Relaxed point defects in HfAl8C7 (R3m)

Each is one defect in a periodic cell, named by the atoms that it adds and removes. Nearby atoms may have rearranged, and its site needn't be the most stable one. Unless it was free, the lattice is the bulk crystal's, which may come from another functional.

One Al vacancy (Al55C49Hf7), relaxed in r2SCAN:
111
Lattice="-6.6723 -5.7784 0 1.6681 -8.6676 0 -3.3362 -1.9261 19.3699" pbc="T T T"
Hf -6.666 -5.796 0.048
Hf -3.345 -5.776 0.022
Hf -1.661 -2.884 0.047
Hf -3.332 -11.56 0.117
Hf -5.018 -8.654 0.053
Hf -1.667 -8.667 0.059
Hf -0.005 -5.776 0.066
C 0.006 -9.636 1.45
C -5.009 -6.74 1.447
C -0.002 -3.844 1.452
C -5.004 -12.531 1.638
C -3.341 -9.621 1.638
C -3.326 -3.849 1.62
C -1.666 -6.74 1.674
Al -1.59 -10.554 2.33
Al -5.08 -10.548 2.329
Al 0.018 -7.802 2.326
Al -6.674 -7.703 2.313
Al -3.424 -7.662 2.323
Al -4.994 -4.901 2.328
Al -1.602 -4.753 2.325
Al -1.666 -6.74 4.105
Al -5.005 -12.521 4.195
Al -3.335 -9.625 4.193
C -6.671 -7.703 4.211
Al -3.332 -3.853 4.226
C -5.026 -10.578 4.319
C -1.642 -10.579 4.321
C -3.353 -7.688 4.333
C -0.002 -7.727 4.334
C -5.004 -4.843 4.321
C -1.644 -4.806 4.335
Al 0.106 -9.685 4.728
Al -6.675 -9.513 4.725
Al -5.102 -6.803 4.727
Al -4.957 -10.667 6.302
Al -1.755 -10.59 6.304
Al -3.24 -7.719 6.32
Al -0.032 -7.613 6.321
Al -1.723 -4.892 6.323
Al -4.965 -4.739 6.306
C -6.676 -9.781 7.018
C -0.126 -9.548 7.018
C -4.87 -6.671 7.018
C -4.974 -12.531 7.116
C -3.362 -9.648 7.115
C -3.338 -3.819 7.106
C -1.667 -6.742 7.206
Al -5.166 -8.583 8.001
Al -6.664 -5.963 8.002
Al -1.512 -2.789 7.999
Al -3.336 -11.554 8.296
Al -6.656 -11.513 8.27
Al -1.636 -8.698 8.27
Al -3.38 -5.79 8.268
C -5.039 -8.637 9.896
C -6.681 -5.823 9.897
C -1.625 -2.875 9.894
C -3.335 -11.556 10.173
C -6.65 -11.543 10.159
C -1.667 -8.693 10.159
C -3.359 -5.766 10.157
Al -5 -12.633 10.575
Al -3.437 -9.576 10.576
Al -6.664 -9.545 10.602
Al -8.271 -6.791 10.602
Al -5.08 -6.776 10.603
Al -1.669 -6.74 10.568
Al -3.239 -3.793 10.576
Al -6.663 -11.554 12.41
Al -3.336 -11.556 12.399
Al -1.669 -8.677 12.41
Al -3.343 -5.772 12.421
C -5 -12.537 12.63
C -3.353 -9.624 12.631
C -8.336 -6.744 12.649
C -1.667 -6.742 12.624
C -3.322 -3.84 12.631
C -6.672 -9.626 12.65
C -5.01 -6.744 12.65
Al -8.334 -8.664 12.912
Al -5.01 -8.665 12.913
Al -6.672 -5.784 12.908
Al -1.666 -6.744 14.648
Al -5.008 -12.447 14.676
Al -6.679 -9.709 14.721
Al -3.272 -9.664 14.677
Al -8.402 -6.696 14.72
Al -4.94 -6.711 14.721
Al -3.399 -3.889 14.677
C -8.355 -8.668 15.161
C -4.995 -8.682 15.165
C -6.667 -5.762 15.17
C -6.684 -11.587 15.285
C -3.339 -11.556 15.27
C -1.686 -8.645 15.286
C -3.306 -5.776 15.271
Al -8.351 -8.676 17.085
Al -4.991 -8.676 17.094
Al -6.685 -5.757 17.1
Al -6.676 -11.583 17.177
Al -3.341 -11.552 17.159
Al -1.665 -8.647 17.177
Al -3.323 -5.784 17.159
C -6.663 -9.626 18.134
C -5.007 -6.752 18.132
C -8.33 -6.729 18.141
C -3.33 -3.849 18.131
C -8.332 -12.533 18.194
C -5.019 -12.525 18.17
C -3.348 -9.621 18.163
